Relaxed point defects in CsBiPb2Se2S2 (R-3m)

Each is one defect in a periodic cell, named by the atoms that it adds and removes. Nearby atoms may have rearranged, and its site needn't be the most stable one. Unless it was free, the lattice is the bulk crystal's, which may come from another functional.

One Pb vacancy (Bi8Cs8Pb15S16Se16), relaxed in r2SCAN+rVV10:
63
Lattice="2.113 -10.9795 0 -6.339 -25.6189 0 2.113 -15.8593 -15.5493" pbc="T T T"
Cs -0.006 -41.483 -15.538
Cs 0.009 -26.826 -15.537
Cs 1.918 -30.388 -15.31
S -4.22 -39.047 -13.187
S -2.116 -35.366 -13.183
S -2.13 -42.708 -13.125
S -0.007 -24.367 -13.12
S 2.088 -20.735 -13.102
S 0.045 -39.045 -13.038
S -0.059 -31.725 -13.008
S 2.112 -28 -13.021
Pb -4.21 -36.603 -11.759
Pb -2.138 -40.271 -11.691
Pb -0.001 -36.563 -11.683
Pb -2.152 -32.977 -11.66
Pb 2.13 -25.564 -11.665
Pb -0.004 -29.268 -11.588
Pb -0.007 -21.966 -11.638
Pb 2.121 -18.289 -11.647
Se -2.129 -37.818 -9.455
Se -2.11 -30.495 -9.451
Se 2.113 -15.854 -9.467
Se -4.246 -34.194 -9.442
Se -0.018 -34.149 -9.431
Se -0.006 -26.771 -9.43
Se 2.073 -23.169 -9.41
Se 0.006 -19.511 -9.421
Bi -4.194 -39.021 -7.764
Bi -2.134 -35.382 -7.776
Bi -4.256 -31.712 -7.794
Bi -0.018 -31.71 -7.767
Bi 0.1 -24.44 -7.839
Bi 0.003 -17.101 -7.758
Bi -2.175 -28.116 -7.734
Bi 2.135 -20.657 -7.705
Se -4.221 -36.617 -6.112
Se -2.134 -32.934 -6.132
Se -4.238 -29.309 -6.131
Se -2.108 -18.287 -6.127
Se 2.125 -18.254 -6.109
Se -0.03 -14.614 -6.137
Se -2.21 -25.691 -5.991
Se 0.008 -21.847 -5.975
Pb -4.053 -26.847 -3.998
Pb 0.097 -19.66 -3.987
Pb -2.165 -23.147 -3.913
Pb -1.988 -15.764 -3.92
Pb -0.016 -12.379 -3.908
Pb -4.199 -34.095 -3.841
Pb -2.152 -30.559 -3.842
S 0.495 -16.189 -2.56
S 1.562 -14.375 -2.577
S -2.057 -28.027 -2.481
S -4.209 -24.504 -2.492
S -2.018 -20.705 -2.484
S -2.189 -13.381 -2.52
S -0.003 -9.825 -2.477
S -3.983 -31.86 -2.364
Cs -4.308 -29.323 -0.14
Cs -2.031 -18.198 -0.055
Cs 2.076 -11.086 -0.05
Cs 0.012 -7.232 -0.132
Cs -4.076 -22.043 -0.006
